Relaxed structures: amorphous Sn77Ga13Si10 oxide

A learned potential made each cell by melting and quenching, and DFT then relaxed it at 0 K.

A cell of the glass, with its volume free (Ga4O66Si4Sn26), relaxed in r2SCAN+rVV10:
100
Lattice="10.7638 0 0 0 10.7638 0 0 0 10.7638" pbc="T T T"
Sn 7.053 9.897 0.113
O 2.723 6.553 0.182
O 5.902 5.765 0.255
Sn 5.017 3.961 0.432
O 0.301 5.356 0.485
Sn 7.817 2.606 0.851
O 7.575 0.677 1.376
O 0.655 8.482 1.381
Sn 3.702 10.366 1.377
O 1.346 3.285 1.506
Sn 2.047 5.127 1.498
O 8.307 6.3 1.479
Sn 10.251 6.912 1.512
O 4.284 8.398 1.494
O 5.78 2.855 1.919
O 3.959 4.803 2.028
O 7.292 8.951 1.983
O 3.106 1.496 2.107
O 0.396 0.85 2.232
Si 1.539 2 2.414
O 8.85 3.071 2.422
O 5.237 0.145 2.596
O 0.939 6.011 2.948
Sn 7.589 7.184 3.117
O 5.633 6.928 3.18
O 2.911 9.734 3.234
Sn 7.186 10.583 3.236
O 9.559 7.672 3.302
Sn 4.684 1.829 3.481
O 6.841 4.858 3.55
Sn 4.282 8.308 3.586
Ga 10.379 0.954 3.938
Sn 4.876 5.178 3.873
O 1.382 2.283 4.015
O 9.024 10.331 4.018
Sn 7.885 3.299 4.135
O 6.65 1.668 4.207
O 3.329 6.498 4.159
O 3.978 3.464 4.437
O 6.059 9.301 4.352
O 1.192 8.389 4.803
O 9.439 2.266 4.933
O 3.529 1.049 5.13
Sn 1.461 6.405 5.054
O 7.879 7.484 5.147
Sn 9.891 8.635 5.08
Sn 2.374 10.062 5.252
O 0.456 10.724 5.264
O 1.141 4.438 5.563
O 3.909 8.8 5.575
Sn 2.46 2.752 5.747
O 8.498 4.561 5.662
O 5.466 5.34 5.845
O 10.435 6.771 6.079
Sn 10.225 3.554 6.307
Sn 5.751 9.344 6.346
Sn 7.323 6.096 6.533
O 7.438 10.397 6.461
O 0.792 2.081 6.754
O 2.606 6.613 6.842
O 10.059 9.235 7.036
Ga 4.435 6.286 7.077
O 5.856 7.53 7.096
Ga 0.311 0.22 7.247
O 2.163 10.398 7.29
O 7.006 2.263 7.354
O 3.146 3.497 7.49
Si 7.557 0.773 7.573
O 5.155 10.595 7.705
O 9.239 0.97 7.772
O 8.333 7.009 8.015
O 9.365 3.806 8.065
Sn 10.217 7.442 8.071
O 6.762 5.184 8.323
Ga 7.467 3.533 8.606
O 0.539 5.702 8.563
O 4.183 5.984 8.879
Sn 2.283 6.724 8.916
Sn 3.585 10.424 8.883
Si 2.755 2.963 9.003
O 0.997 8.315 9.027
O 3.646 8.414 9.146
O 0.214 0.281 9.211
O 7.544 0.354 9.216
O 3.453 1.561 9.266
O 1.164 2.994 9.298
Si 9.337 0.644 9.467
Sn 10.452 4.148 9.754
Sn 7.727 6.363 10.04
O 6.449 2.927 10.147
O 6.563 8.079 10.101
O 9.527 7.319 10.2
O 9.308 2.077 10.292
O 3.316 3.91 10.252
O 8.503 4.46 10.337
Sn 4.657 7.335 10.549
O 9.218 10.057 10.504
Sn 0.499 9.564 10.573
O 5.071 10.422 10.608
O 2.356 10.322 10.69

A cell of the glass, with its volume free (Ga4O64Si3Sn26), relaxed in r2SCAN+rVV10:
97
Lattice="10.6365 0 0 0 10.6365 0 0 0 10.6365" pbc="T T T"
O 5.197 4.911 0.025
Sn 7.512 6.686 0.295
O 6.883 2.952 0.381
O 4.62 1.657 0.459
O 7.349 8.917 0.602
O 0.433 5.123 0.718
Sn 8.721 2.07 0.998
Sn 0.374 7.269 1.163
O 8.532 5.302 1.292
Sn 1.167 0.005 1.446
Sn 5.076 3.462 1.374
O 0.277 1.901 1.484
Sn 1.485 3.556 1.507
O 9.997 9.601 1.489
O 3.521 6.459 1.652
Ga 4.561 0.566 1.93
O 6.306 7.116 1.858
O 1.779 8.666 1.917
Si 6.584 8.782 2.031
O 5.141 9.509 2.1
O 8.131 0.82 2.469
O 3.309 3.393 2.597
O 2.855 0.587 2.668
O 8.501 3.246 2.65
O 5.586 1.87 2.923
O 10.144 6.91 2.913
O 5.697 4.425 3.149
Sn 3.15 7.784 3.097
O 0.628 4.243 3.213
Sn 9.326 5.021 3.183
O 7.543 8.944 3.298
Sn 9.235 10.024 3.44
Ga 6.166 6.161 3.487
O 0.534 0.074 3.572
O 5.01 7.545 3.911
Sn 7.612 2.183 4.142
O 7.885 6.15 4.141
O 2.102 6.64 4.231
Sn 4.484 3.005 4.261
Sn 2.218 0.353 4.604
O 3.197 9.218 4.698
Sn 1.572 4.903 4.908
O 8.428 0.592 5.014
O 8.662 3.64 5.061
O 9.595 9.029 5.221
O 3.661 4.452 5.286
O 3.685 1.495 5.4
O 1.342 2.925 5.426
O 10.272 5.522 5.398
O 6.066 2.638 5.497
Sn 9.079 7.182 5.5
Sn 4.996 8.66 5.606
O 5.823 10.469 5.648
O 7.115 8.22 5.977
O 4.992 6.786 6.33
O 1.25 0.536 6.443
Sn 7.857 10.03 6.602
Si 1.094 2.194 6.846
O 1.984 5.468 6.817
Sn 9.18 4.315 6.884
O 8.208 6.111 6.941
Sn 5.285 1.329 6.956
Sn 3.993 5.247 7.095
O 0.06 7.756 7.246
O 10.205 2.544 7.313
O 9.495 0.052 7.626
O 5.084 8.833 7.685
Sn 0.585 9.632 7.716
O 7.04 0.808 7.773
O 5.839 5.128 7.815
Sn 6.606 7.127 7.775
O 2.455 8.879 7.81
O 7.843 3.205 7.949
O 2.123 2.508 8.016
O 3.985 0.359 8.344
O 4.834 2.79 8.39
Sn 1.21 6.509 8.368
O 7.931 8.679 8.365
Ga 8.831 1.682 8.519
O 10.403 5.106 8.462
Si 3.82 9.358 8.589
O 3.273 6.048 8.78
Sn 6.451 3.893 9.252
O 7.893 5.354 9.483
Sn 3.215 1.9 9.577
O 5.959 7.154 9.707
O 0.22 9.638 9.651
O 9.533 2.959 10.046
Sn 8.932 9.396 10.046
O 8.475 0.698 10.131
O 3.912 8.804 10.088
Ga 9.614 4.79 10.173
O 1.592 7.205 10.199
Sn 4.022 6.818 10.44
O 2.208 0.464 10.487
O 9.401 7.41 10.507
O 2.74 3.539 10.633

A cell of the glass, with its volume free (Ga6O67Si3Sn26), relaxed in r2SCAN+rVV10:
102
Lattice="10.8574 0 0 0 10.8574 0 0 0 10.8574" pbc="T T T"
Sn 2.46 8.515 0.333
Sn 3.239 3.646 0.371
O 6.943 4.805 0.573
O 3.013 10.464 0.608
Sn 4.679 0.669 0.687
O 1.456 2.444 0.704
O 9.614 8.855 0.668
Sn 5.71 6.573 0.914
O 1.719 6.722 0.929
O 4.365 8.149 0.998
O 9.052 2.785 1.219
O 4.163 5.339 1.229
O 7.562 7.41 1.185
Sn 1.291 0.547 1.338
Ga 8.65 4.534 1.288
O 10.417 5.194 1.509
O 4.28 2.415 1.612
O 1.052 9.404 1.724
O 10.092 0.478 2.103
O 7.357 0.97 2.138
Si 8.842 1.601 2.244
O 2.244 4.093 2.325
O 5.217 10.414 2.299
Sn 2.813 5.995 2.663
Sn 10.036 9.338 2.662
O 5.762 7.127 2.897
Ga 4.709 8.739 2.926
O 2.069 1.107 3.078
O 8.392 5.144 3.138
O 7.999 9.343 3.198
Ga 10.516 5.641 3.318
O 9.721 7.412 3.294
O 3.116 7.932 3.33
Sn 3.27 2.792 3.467
Sn 7.711 7.282 3.467
Sn 6.659 10.848 3.726
O 8.94 2.055 3.804
O 1.233 6.459 3.91
O 4.933 1.951 4.084
O 3.834 4.967 4.198
O 0.35 9.749 4.276
O 10.73 4.068 4.465
O 5.31 9.578 4.684
Ga 1.419 0.54 4.753
Sn 8.719 3.747 4.752
Sn 1.713 8.292 4.793
O 2.381 2.338 5.226
O 2.668 10.09 5.231
O 6.763 4.199 5.341
O 6.926 7.376 5.257
O 7.001 0.984 5.388
O 9.022 5.611 5.642
O 0.098 1.357 5.813
Sn 5.764 2.456 5.773
O 8.489 9.882 5.859
Sn 3.657 5.539 6.096
Sn 0.917 3.302 6.182
O 3.107 7.556 6.24
O 0.513 7.928 6.443
O 8.517 2.622 6.512
O 1.798 5.087 6.48
Sn 7.155 5.921 6.527
Sn 4.343 9.955 6.451
Sn 9.25 0.677 6.707
O 4.435 3.654 6.766
O 4.757 1.081 7.055
Sn 10.35 6.292 7.052
O 5.218 6.172 7.206
O 10.422 4.289 7.38
O 8.525 7.167 7.539
O 5.778 8.897 7.637
Sn 7.889 9.09 7.602
O 2.975 9.848 7.881
O 1.822 2.511 7.967
O 9.903 9.854 7.962
O 7.582 0.302 8.092
Sn 1.834 8.219 8.063
O 7.447 4.767 8.188
Sn 3.813 2.431 8.274
O 10.052 1.747 8.415
Sn 8.886 3.378 8.399
Ga 4.97 7.477 8.579
O 0.655 6.565 8.668
O 3.295 7.564 9.337
O 7.295 2.559 9.438
Si 7.379 0.904 9.621
O 4.6 3.934 9.559
O 7.997 8.742 9.642
Sn 0.681 2.499 9.688
Ga 6.332 4.535 9.672
O 5.966 6.521 9.785
O 0.991 8.876 9.804
Sn 10.059 10.076 9.903
O 10.092 3.956 9.955
O 1.832 4.394 10.01
O 3.49 1.739 10.081
O 5.964 0.343 10.151
O 0.583 0.543 10.297
O 9.337 6.475 10.319
O 8.636 0.475 10.517
Sn 0.35 5.697 10.538
Si 8.564 7.783 10.817

A cell of the glass, with its volume free (Ga4O66Si3Sn27), relaxed in r2SCAN+rVV10:
100
Lattice="10.6658 0 0 0 10.6658 0 0 0 10.6658" pbc="T T T"
O 4.074 3.894 0.095
O 3.846 6.437 0.068
O 1.218 6.575 0.214
O 10.434 8.813 0.196
Sn 8.573 3.426 0.335
Sn 5.376 2.355 0.43
Si 1.225 8.189 0.506
O 4.63 9.07 0.452
O 6.506 6.509 0.619
O 7.615 8.797 0.659
Sn 1.107 2.327 0.76
O 6.425 0.655 0.952
Sn 3.353 10.474 1.205
Sn 8.514 6.993 1.27
O 9.071 0.264 1.441
O 1.485 0.523 1.417
Sn 2.839 5.222 1.399
O 10.064 2.851 1.554
O 8.82 5.047 1.649
Sn 5.878 8.198 1.685
O 7.462 2.7 1.941
O 4.331 1.674 2.025
O 1.602 8.714 2.025
O 2.082 3.453 2.227
Sn 10.512 9.871 2.464
O 9.976 7.714 2.604
Sn 7.588 0.731 2.826
O 4.395 4.546 2.85
O 7.323 7.269 2.918
O 2.02 6.328 3.015
O 4.762 7.187 3.042
O 3.715 9.776 3.045
Sn 8.865 3.687 3.148
Ga 3.563 2.893 3.225
O 6.269 9.767 3.23
Sn 3.083 7.973 3.846
O 8.778 9.927 3.88
O 0.63 0.18 3.972
O 8.898 1.903 4.027
O 10.346 4.669 4.033
Sn 0.245 6.733 4.143
O 6.22 1.594 4.236
O 7.303 4.176 4.299
O 3.27 1.491 4.358
Sn 5.371 5.579 4.371
Sn 7.64 8.408 4.545
Sn 4.816 0.033 4.628
O 1.393 8.2 4.98
Ga 10.194 1.075 5.094
Si 6.546 2.953 5.182
O 9.221 7.235 5.242
O 3.814 6.493 5.296
O 3.741 9.155 5.446
O 5.252 3.868 5.475
O 6.687 6.713 5.545
O 2.804 3.937 5.627
Si 0.08 4.246 5.636
O 0.571 2.688 5.666
O 0.945 5.648 5.779
O 6.423 9.512 5.8
Sn 2.677 2.079 6.187
O 4.567 1.023 6.441
O 9.337 4.383 6.444
O 7.285 2.42 6.502
O 9.504 0.759 6.724
O 1.707 0.368 6.78
Sn 2.851 5.571 6.793
Sn 8.364 6.121 6.795
Sn 2.233 9.031 6.807
Sn 6.12 8.793 7.626
O 7.951 7.925 7.741
O 2.624 7.321 7.838
O 10.188 6.571 7.865
O 0.557 9.164 7.991
O 1.567 4.621 8.099
O 7.072 5.111 8.056
O 3.963 9.497 8.101
Sn 0.076 0.484 8.179
O 3.001 2.205 8.186
Sn 7.405 3.134 8.301
O 4.2 4.923 8.293
Sn 4.524 0.77 8.434
O 5.345 7.395 8.781
O 6.342 10.351 8.846
Sn 9.659 8.217 8.925
O 5.65 2.323 8.975
O 9.112 10.116 9.023
Ga 2.964 3.771 9.151
O 9.402 4.029 9.303
Sn 0.207 5.376 9.387
Ga 3.693 8.02 9.509
O 0.574 1.678 9.61
O 8.207 1.863 9.7
Sn 5.551 5.586 9.736
O 9.25 6.614 10.142
O 3.857 0.999 10.329
O 2.301 9 10.262
O 6.684 3.965 10.414
Sn 7.79 10.608 10.373
O 1.535 4.125 10.533

A cell of the glass, with its volume free (Ga4O66Si4Sn26), relaxed in r2SCAN+rVV10:
100
Lattice="10.8393 0 0 0 10.8393 0 0 0 10.8393" pbc="T T T"
O 0.845 4.316 0.042
Sn 7.676 0.664 0.276
O 6.882 4.882 0.3
O 6.228 7.869 0.39
O 9.383 2.031 0.453
O 4.543 5.402 0.551
O 3.701 8.518 0.636
O 9.347 4.82 0.711
Sn 7.801 6.659 0.681
Si 3.301 1.384 0.836
O 3.847 2.966 0.917
O 9.511 7.521 0.981
Sn 0.131 6.056 1.14
Ga 10.307 9.252 1.062
O 6.872 2.269 1.217
O 1.088 8.034 1.246
Ga 5.366 9.617 1.179
O 1.835 1.453 1.545
Sn 5.642 3.844 1.504
O 4.238 0.34 1.718
O 2.126 5.778 1.658
O 7.039 10.354 1.91
Sn 8.837 2.99 2.13
Sn 2.772 7.759 2.398
O 7.385 7.078 2.692
O 9.927 9.836 2.73
O 7.475 4.289 2.787
O 10.683 3.364 2.895
O 4.893 9.078 3.001
O 10.234 6.007 3.15
O 4.38 6.588 3.089
Sn 1.46 2.225 3.314
O 4.806 3.885 3.305
O 2.224 9.548 3.339
O 8.697 1.529 3.405
Sn 3.926 10.657 3.843
Sn 7.676 10.795 3.804
Sn 8.325 5.752 3.894
Ga 3.405 5.216 3.963
O 3.305 1.704 4.109
O 1.954 4.039 4.054
Sn 5.831 7.658 4.054
O 2.144 6.787 4.156
O 5.797 0.88 4.289
Ga 0.192 4.704 4.342
Sn 0.243 9.986 4.298
O 0.814 0.947 4.622
O 7.096 9.051 4.784
Sn 4.879 2.653 4.902
O 6.645 6.03 4.924
O 9.217 4.365 4.983
O 9.191 10.327 5.236
O 0.391 8.396 5.422
O 4.198 4.641 5.606
Si 1.315 7.06 5.566
O 3.782 10.132 5.735
O 0.438 5.758 5.837
O 4.961 7.586 6.024
O 7.968 2.067 6.347
O 0.048 2.832 6.529
O 8.721 6.997 6.544
Sn 8.446 8.954 6.456
Sn 5.521 5.742 6.601
O 5.108 2.515 6.838
Sn 9.103 3.662 6.835
O 2.371 7.181 6.773
Sn 3.512 8.752 7.049
O 7.12 4.632 7.15
O 0.015 0.211 7.323
O 2.32 1.635 7.327
Si 0.719 1.684 7.452
O 7.026 9.465 7.737
Sn 6.816 1.768 7.872
O 5.252 0.414 8.129
O 9.641 8.858 8.157
O 10.104 4.838 8.25
Sn 9.69 6.808 8.352
O 2.28 9.392 8.443
Sn 3.814 2.092 8.531
O 5.357 5.903 8.633
O 4.821 8.638 8.752
Si 5.888 9.891 8.776
O 8.348 3.249 8.913
O 3.07 3.847 8.995
O 8.087 0.715 9.066
O 0.14 1.925 9.055
Sn 10.062 10.652 9.105
Sn 6.878 4.632 9.167
O 5.779 2.846 9.272
O 8.03 6.409 9.463
O 2.83 6.623 9.777
O 0.234 6.967 9.79
Sn 10.098 3.499 9.973
Sn 1.739 8.342 9.999
O 3.322 0.978 10.129
Sn 4.71 7.1 10.203
O 6.078 10.331 10.358
O 0.59 9.934 10.461
Sn 2.79 4.679 10.728
O 9.006 10.062 10.799

A cell of the glass, with its volume free (Ga4O66Si4Sn26), relaxed in r2SCAN+rVV10:
100
Lattice="10.7367 0 0 0 10.7367 0 0 0 10.7367" pbc="T T T"
O 1.591 4.846 0.116
O 4.162 0.122 0.235
Sn 9.361 3.289 0.21
O 9.151 8.084 0.199
O 8.468 1.46 0.352
O 2.357 2.196 0.41
Sn 5.593 9.584 0.382
Sn 8.732 10.115 0.413
O 2.984 7.376 0.525
O 1.714 9.588 0.623
O 6.287 7.748 0.721
Sn 6.07 4.347 0.783
Sn 4.269 1.831 1.119
Sn 3.124 5.433 1.198
O 0.362 7.131 1.468
O 7.873 3.862 1.587
O 4.314 3.768 1.735
O 0.485 0.928 1.829
O 6.983 10.217 1.772
O 10.358 3.586 1.957
Sn 2.277 8.383 2.128
O 5.808 5.723 2.236
Si 6.684 7.062 2.213
O 9.443 9.71 2.377
Sn 1.356 2.59 2.501
O 8.235 6.707 2.458
Ga 9.663 7.848 2.51
O 4.114 9.205 2.469
O 5.773 1.852 2.687
O 2.052 4.404 2.827
O 3.151 1.667 2.937
O 3.082 6.647 2.921
Ga 10.525 0.19 3.425
O 8.797 1.569 3.371
Sn 8.86 3.593 3.353
O 6.267 8.103 3.389
Sn 7.117 0.509 3.469
O 1.218 9.241 3.511
Si 4.948 8.916 3.842
Sn 4.524 2.466 4.168
O 10.193 7.288 4.214
O 0.549 1.966 4.268
Sn 2.684 5.394 4.426
O 5.398 10.412 4.42
O 7.661 4.478 4.715
O 10.236 4.524 4.726
O 4.387 4.363 4.915
O 4.203 8.142 5.029
O 10.272 10.142 5.124
O 6.22 2.074 5.287
Sn 0.714 8.455 5.343
O 7.723 10.704 5.362
Sn 9.077 6.082 5.488
O 1.972 6.723 5.682
O 2.054 3.98 5.777
O 3.663 1.834 5.908
O 7.873 7.559 5.87
Sn 0.257 3.112 6.04
O 9.076 2.369 6.212
O 2.088 9.6 6.205
Sn 6.012 0.295 6.449
Sn 7.303 3.366 6.547
Sn 9.337 0.37 6.592
O 10.458 7.136 6.786
O 0.5 1.311 7.038
Sn 3.798 3.698 6.967
Sn 4.286 8.374 6.985
O 8.428 4.978 7.137
O 6.297 9.112 7.117
Sn 2.428 0.574 7.161
Si 7.747 8.33 7.286
O 4.283 10.442 7.298
O 5.055 6.638 7.538
O 5.662 3.82 7.552
O 8.872 9.486 7.598
O 7.139 1.419 7.745
Sn 1.295 6.238 7.664
O 0.364 4.348 7.827
O 2.606 7.79 7.967
O 2.832 2.361 8.247
O 2.851 5.008 8.248
O 7.609 7.291 8.555
Ga 8.355 5.386 8.938
O 2.073 10.514 9.006
O 8.222 3.384 9.306
Sn 1.694 3.606 9.36
Sn 5.619 6.769 9.433
O 0.714 7.309 9.505
O 4.61 8.584 9.548
Ga 7.194 1.644 9.66
Sn 2.431 8.618 9.746
O 0.164 2.436 9.919
O 7.044 10.366 9.925
O 10.197 10.438 9.891
O 6.967 5.479 10.132
O 9.716 5.523 10.261
O 4.529 5.369 10.471
Sn 1.028 0.624 10.59
O 5.762 2.517 10.581
Si 10.354 7.007 10.709
